Relaxed surfaces of ZnTiN2 (I-42d)

Miller indices refer to the conventional cell with roughly a = 4.6 Å, c = 8.9 Å. A slab's termination, or an adsorbate's site, needn't be the most stable one. Unless it was free, the lattice is the bulk crystal's, which may come from another functional.

A (110) slab (16 N, 8 Ti and 8 Zn atoms), relaxed in r2SCAN:
32
Lattice="5.5965 0 0 -1.8548 5.2802 0 0 0 26.1712" pbc="T T F"
Ti -0.005 0.021 7.399
N 2.072 4.688 7.408
N -0.012 1.901 7.516
Zn 1.687 2.835 7.722
N -0.94 4.546 8.911
Zn 2.82 0.009 9.005
Ti 4.651 2.62 9.014
N 2.83 2.02 9.14
N 0.041 2.026 10.572
Zn -1.847 5.262 10.63
Ti 1.862 2.62 10.697
N 1.838 4.541 10.738
N 2.761 1.895 12.226
Zn 4.667 2.621 12.26
N -0.883 4.66 12.335
Ti 0.945 5.255 12.282
N 1.915 4.66 13.836
N -0.037 1.895 13.945
Zn 1.868 2.621 13.911
Ti 3.743 5.255 13.889
N -0.96 4.541 15.433
Ti 4.66 2.62 15.474
Zn 0.952 5.262 15.542
N 2.84 2.026 15.599
N 0.031 2.02 17.032
Zn 0.021 0.009 17.166
Ti 1.853 2.62 17.158
N 1.858 4.546 17.26
Zn 4.485 2.835 18.449
N 2.787 1.901 18.655
Ti 2.793 0.021 18.772
N -0.726 4.688 18.763

A (102) slab (28 N, 14 Ti and 14 Zn atoms), relaxed in r2SCAN:
56
Lattice="4.576 0 0 0 12.9291 0 0 0 24.5428" pbc="T T F"
N 3.538 1.867 7.431
Ti 0.073 3.237 7.413
N 3.671 4.891 7.428
Ti 0.024 6.485 7.443
N 3.482 7.941 7.548
N 3.36 11.352 7.528
Zn 4.278 0.086 7.692
Zn 4.331 9.736 7.732
Zn 2.3 1.632 9.024
N 1.071 3.251 9.026
Zn 2.327 4.837 8.997
N 1.134 6.503 8.953
Ti 2.293 8.05 9.048
N 1.261 9.632 9.018
Ti 2.259 11.327 8.989
N 1.14 12.918 9.1
Ti 0.009 3.22 10.642
N 3.437 11.387 10.57
N 3.545 1.623 10.669
N 3.434 4.766 10.711
Zn 4.57 6.451 10.674
N 3.336 8.069 10.67
Zn 0 9.708 10.675
Ti 0.007 12.923 10.662
N 1.146 3.296 12.191
Zn 2.303 1.599 12.29
Ti 2.292 4.832 12.259
N 1.255 6.454 12.271
Ti 2.292 8.077 12.283
Zn 2.303 11.31 12.252
N 1.054 12.919 12.271
N 1.146 9.613 12.351
N 3.434 8.142 13.832
Zn 0 3.2 13.868
N 3.336 4.84 13.873
Zn 4.57 6.457 13.869
Ti 0.009 9.688 13.901
N 3.545 11.286 13.874
Ti 0.007 12.914 13.881
N 3.437 1.521 13.973
N 1.14 12.919 15.443
N 1.261 3.276 15.525
Ti 2.293 4.859 15.495
Zn 2.327 8.071 15.546
N 1.071 9.657 15.517
Zn 2.3 11.276 15.519
Ti 2.259 1.581 15.554
N 1.134 6.405 15.59
Zn 4.331 3.173 16.811
Zn 4.278 12.822 16.851
N 3.36 1.556 17.015
N 3.482 4.967 16.995
Ti 0.024 6.423 17.1
N 3.671 8.018 17.115
Ti 0.073 9.671 17.13
N 3.538 11.041 17.112

A (112) slab (16 N, 8 Ti and 8 Zn atoms), relaxed in r2SCAN with the first 12 atoms held:
32
Lattice="5.5965 0 0 0 6.4715 0 0 0 25.2603" pbc="T T F"
Zn 1.855 0 10.71
Zn 4.653 1.618 10.71
Ti 1.855 3.236 10.71
Ti 4.653 4.854 10.71
N 1.893 3.163 12.63
N 4.691 4.927 12.63
N 1.809 0.073 12.749
N 4.607 1.545 12.749
Ti 5.58 0 13.35
Ti 2.782 1.618 13.35
Zn 5.58 3.236 13.35
Zn 2.782 4.854 13.35
N 2.962 4.958 7.432
N 0.065 0.203 7.564
N 2.722 1.547 7.571
Ti 3.795 0.017 8.019
Ti 0.962 1.692 8.042
Zn 3.359 3.279 8.141
Zn 1.22 5.263 8.142
N 0.967 1.713 9.966
N 3.779 6.387 10.007
N 3.682 3.291 10.129
N 0.881 4.769 10.066
N 2.657 4.769 15.228
N 2.75 1.64 15.266
N 0.033 6.372 15.352
N 5.405 3.347 15.538
Zn 3.699 6.409 15.594
Zn 0.796 1.674 15.728
Ti 3.403 3.285 16.156
Ti 1.015 4.643 16.231
N 2.118 3.681 17.399

A (101) slab (12 N, 6 Ti and 6 Zn atoms), relaxed in r2SCAN with the first 8 atoms held:
24
Lattice="4.576 0 0 -2.288 5.1074 0 0 0 26.3697" pbc="T T F"
Zn 2.288 3.057 11.441
N 1.041 1.524 11.953
Zn 0 5.099 12.464
N -1.144 3.519 13.068
Ti 0 2.032 13.487
N 3.535 0.499 13.998
Ti 2.288 4.074 14.51
N 1.144 2.587 14.929
N 0.987 3.587 7.783
Zn 2.256 4.884 7.791
Zn 2.112 2.219 8.574
N 1.199 0.55 8.926
Ti 0.017 4.087 9.33
N -1.021 2.549 9.855
Ti 0.008 1.037 10.461
N 1.168 4.633 10.751
Zn 2.255 1.003 15.587
N -1.243 4.555 15.985
Zn -0.029 3.041 16.659
N 3.394 1.447 17.146
Ti 2.277 5.063 17.594
N 1.351 3.464 18.032
Ti 2.26 1.967 18.611
N 1.081 0.656 18.907
